Relaxed point defects in AlAgLi2As2 (I-42d)

Each is one defect in a periodic cell, named by the atoms that it adds and removes. Nearby atoms may have rearranged, and its site needn't be the most stable one. Unless it was free, the lattice is the bulk crystal's, which may come from another functional.

One interstitial H atom (Ag10Al10As20HLi20, charge +1), loosely relaxed in r2SCAN+rVV10:
61
Lattice="9.0553 3.0184 -5.9084 -3.0184 9.0553 -5.9084 9.0553 3.0184 5.9084" pbc="T T T"
H 7.986 12.691 -9.54
Al 6.04 9.058 -8.87
Ag 9.42 11.774 -8.579
As 4.534 7.756 -7.386
As 1.495 10.384 -7.351
As 7.538 10.389 -7.373
Li 8.84 6.189 -6.237
Li 9.013 12.108 -5.973
Ag 5.994 6.052 -5.9
Al 3.037 9.079 -5.908
Al 9.068 9.09 -5.883
Ag 12.048 12.081 -5.931
Li 0.009 9.054 -5.687
Li 6.035 9.066 -5.729
Li 12.064 9.079 -5.729
As 10.224 4.693 -4.535
As 1.743 7.513 -4.458
As 4.338 4.524 -4.426
As 7.724 7.571 -4.418
As 4.351 10.597 -4.444
As 10.372 10.595 -4.413
As 13.766 13.589 -4.425
Li 0.001 5.98 -3.132
Li 6.022 6.04 -3.122
Li 12.075 6.107 -3.104
Li 12.068 12.092 -3.114
Ag 6.017 3.015 -2.942
Al 3.024 6.024 -2.939
Al 8.982 6.127 -2.865
Ag 6.029 9.075 -2.936
Ag 12.064 9.085 -2.948
Al 9.047 12.096 -2.926
Li 3.022 3.026 -2.781
Li 8.976 3.031 -2.779
Li 3.125 9.067 -2.816
Li 9.059 9.091 -2.785
Li 15.076 9.072 -2.793
As 1.503 4.721 -1.459
As 7.526 4.723 -1.461
As 13.571 4.739 -1.479
As 4.519 7.358 -1.466
As 10.558 7.382 -1.451
As 16.566 7.366 -1.481
As 7.543 10.769 -1.454
Li 6.022 3.036 -0.153
Li 6.031 9.049 -0.158
Li 12.11 9.05 -0.175
Al 5.962 12.04 -0.059
Ag 3.03 3.057 -0.001
Ag 9.065 3.055 -0.004
Al 6.022 6.049 0.012
Al 12.057 6.047 0.021
Ag 9.032 9.072 0.006
Li 9.047 6.042 0.176
Li 15.073 6.038 0.18
As 4.705 4.548 1.489
As 10.745 4.55 1.507
As 7.349 7.552 1.473
Li 9.057 3.028 2.785
Al 6.024 3.027 2.937
Ag 9.045 6.043 2.925

One interstitial H atom (Ag10Al10As20HLi20, charge -1), loosely relaxed in r2SCAN+rVV10:
61
Lattice="9.0553 3.0184 -5.9084 -3.0184 9.0553 -5.9084 9.0553 3.0184 5.9084" pbc="T T T"
Al 5.758 8.831 -9.105
Ag 8.962 12.03 -8.847
Li 6.018 12.036 -8.733
As 1.533 10.342 -7.402
As 7.435 10.288 -7.441
As 4.504 7.682 -7.233
Li 9.047 6.063 -6.075
Li 8.983 12.033 -6.112
Ag 12.018 12.141 -5.967
Al 9.035 3.074 -5.919
Ag 6.047 6.019 -5.865
Al 3.008 9.039 -5.871
Al 9.001 9.078 -5.942
Ag 6.045 12.042 -5.943
Li 6.014 9.049 -5.723
Li -0.005 9.073 -5.745
Li 12.094 9.125 -5.69
As 10.377 4.556 -4.451
As 10.34 10.565 -4.459
As 13.72 13.707 -4.499
As 4.295 4.522 -4.43
As 7.733 7.547 -4.414
As 1.661 7.559 -4.393
As 4.32 10.584 -4.423
H 13.637 10.931 -4.115
Li 12.178 11.885 -3.224
Li -0.051 6.027 -3.111
Li 6.02 6.031 -3.119
Li 12.047 6.077 -3.145
Ag 6.003 3.039 -2.967
Al 9.034 6.025 -2.954
Al 9.061 12.063 -2.958
Al 2.993 6.042 -2.945
Ag 12.042 9.039 -2.896
Ag 6.023 9.066 -2.944
Li 3.008 3.001 -2.784
Li 3 9.07 -2.799
Li 9.044 9.055 -2.799
Li 15.059 9.076 -2.801
As 1.514 4.728 -1.455
As 7.53 4.702 -1.486
As 13.524 4.731 -1.521
As 10.529 7.342 -1.466
As 4.514 7.361 -1.483
As 16.585 7.387 -1.5
As 7.533 10.771 -1.475
Li 6.023 3.013 -0.175
Li 12.014 9.048 -0.123
Li 5.982 9.072 -0.143
Ag 3.042 3.017 -0.024
Al 12.049 6.03 -0.001
Al 6.047 6.06 0.007
Ag 9.061 9.09 -0.018
Li 15.049 6.069 0.122
Li 9.05 5.99 0.154
As 7.438 7.526 1.433
As 4.716 4.534 1.471
As 10.752 4.508 1.477
Li 9.043 3.023 2.777
Al 6.016 3.033 2.944
Ag 9.093 6.049 2.95

One interstitial H atom (Ag24Al24As48HLi48, atomic moments summing to 0.6 μB), relaxed in r2SCAN+rVV10:
145
Lattice="-9.0553 -9.0553 -5.9084 9.0553 -9.0553 -5.9084 6.0369 -6.0369 11.8168" pbc="T T T"
As 1.32 -16.606 -10.33
Li 3.021 -15.091 -9.027
Al 0.002 -15.091 -8.858
Li 0.002 -18.11 -8.692
As -1.51 -16.406 -7.386
As 1.513 -13.772 -7.384
Li 3.026 -18.103 -6.075
Li -3.014 -12.072 -6.076
Li 3.016 -12.067 -6.077
Ag 0.001 -18.103 -5.911
Al -3.019 -15.089 -5.907
Al 3.029 -15.087 -5.906
Ag -6.011 -12.061 -5.909
Ag -0.001 -12.068 -5.909
Ag 6.044 -12.064 -5.93
Al -9.052 -9.056 -5.904
Al 3.018 -9.05 -5.903
Li 0.003 -15.09 -5.742
Li 6.098 -15.025 -5.725
Li -6.029 -9.052 -5.736
Li 0.002 -9.053 -5.742
Li 6.036 -9.052 -5.736
As 4.333 -19.626 -4.425
As 1.705 -16.597 -4.433
As -1.698 -13.582 -4.431
As 4.336 -13.576 -4.431
As -4.325 -10.555 -4.428
As 1.697 -10.557 -4.429
As 7.742 -10.564 -4.431
As -1.699 -7.542 -4.441
As 4.328 -7.543 -4.422
Li 0.004 -18.109 -3.126
Li 6.032 -18.148 -3.107
Li 0.004 -12.068 -3.126
Li 6.048 -12.086 -3.133
Li -6.019 -12.048 -3.109
Li 0.009 -6.045 -3.132
Li 6.032 -6.037 -3.122
Al 3.02 -18.108 -2.955
Ag 0.003 -15.088 -2.959
Ag 6.06 -15.105 -2.969
Al -3.009 -12.069 -2.953
Al 3.022 -12.064 -2.954
Ag 6.034 -9.054 -2.96
Ag 0.012 -9.03 -2.95
Al -3.026 -6.026 -2.981
Al 9.072 -12.066 -2.947
Ag -6.019 -9.042 -2.946
Al 3.004 -6.043 -2.931
Li -3.014 -15.09 -2.789
Li 3.023 -15.088 -2.789
Li -3.005 -9.045 -2.788
Li 2.994 -9.034 -2.771
As -1.505 -4.675 -1.57
As 1.512 -19.425 -1.477
As 4.536 -16.79 -1.48
As -4.521 -13.384 -1.474
As 1.512 -13.386 -1.479
As 7.557 -13.387 -1.473
As -1.499 -10.751 -1.479
As 4.529 -10.748 -1.478
As 10.573 -10.74 -1.468
As -4.507 -7.338 -1.47
As 4.529 -4.718 -1.475
As 1.47 -7.312 -1.439
Li 6.031 -21.138 -0.158
Li 0.003 -15.091 -0.173
Li 6.042 -15.09 -0.173
Li 0.025 -9.05 -0.183
Li 6.036 -9.053 -0.171
Li 0.005 -3.018 -0.172
Al 0.002 -18.11 0.001
Al 6.036 -18.114 0.008
Ag -3.014 -15.088 -0.004
Ag 3.016 -15.087 -0.004
Ag 9.057 -15.094 -0.004
Al 0.004 -12.074 0.002
Al 6.041 -12.071 -0.002
Al 12.074 -12.072 0.004
Ag -3.03 -9.073 -0.009
Ag 3.009 -9.033 -0.014
Al -0.104 -5.955 0.092
Li 3.021 -18.112 0.17
Li 9.053 -18.107 0.17
Li -3.012 -12.069 0.17
Li 3.027 -12.07 0.164
Li 9.061 -12.067 0.17
Li 3.002 -6.033 0.171
H -1.401 -5.094 1.073
As 4.716 -19.621 1.48
As 1.322 -16.601 1.475
As 7.355 -16.602 1.478
As -1.315 -13.585 1.475
As 4.724 -13.585 1.473
As 10.754 -13.582 1.476
As 1.327 -10.573 1.482
As 7.357 -10.562 1.477
As -1.316 -7.649 1.503
As 4.72 -7.544 1.475
As 1.363 -4.502 1.495
Li -3.016 -15.086 2.787
Li 3.023 -15.094 2.782
Li 9.056 -15.09 2.782
Li 3.024 -9.054 2.778
Ag 3.027 -12.081 2.95
Ag 3.017 -18.113 2.957
Ag 9.052 -18.107 2.954
Al 0.006 -15.092 2.953
Al 6.041 -15.09 2.955
Al 12.074 -15.088 2.955
Ag -3.019 -12.087 2.955
Ag 9.056 -12.072 2.952
Al 0.016 -9.101 2.994
Al 6.04 -9.052 2.952
Ag 3.033 -6.035 2.961
Li 0.01 -18.114 3.121
Li 6.04 -18.112 3.123
Li 0.004 -12.085 3.123
Li 6.043 -12.073 3.118
Li 12.073 -12.076 3.125
Li -0.006 -6.044 3.099
As -1.499 -16.405 4.435
As 4.53 -16.41 4.428
As 10.561 -16.401 4.43
As 1.515 -13.774 4.428
As 7.55 -13.773 4.429
As 13.583 -13.775 4.436
As 4.532 -10.373 4.428
As 1.513 -7.738 4.43
As 7.551 -7.735 4.428
As -1.512 -10.397 4.453
Li 3.02 -12.071 5.73
Li 9.058 -12.073 5.741
Li 3.017 -6.031 5.738
Al 3.025 -15.09 5.905
Ag -0.001 -12.089 5.91
Ag 6.047 -12.074 5.901
Ag 12.068 -12.075 5.91
Al 3.022 -9.054 5.903
Li 6.04 -9.056 6.066
As 1.687 -10.562 7.367
As 7.741 -10.565 7.385
As 4.335 -7.538 7.38
Ag 6.067 -9.018 8.829
Li 2.992 -9.037 9.004
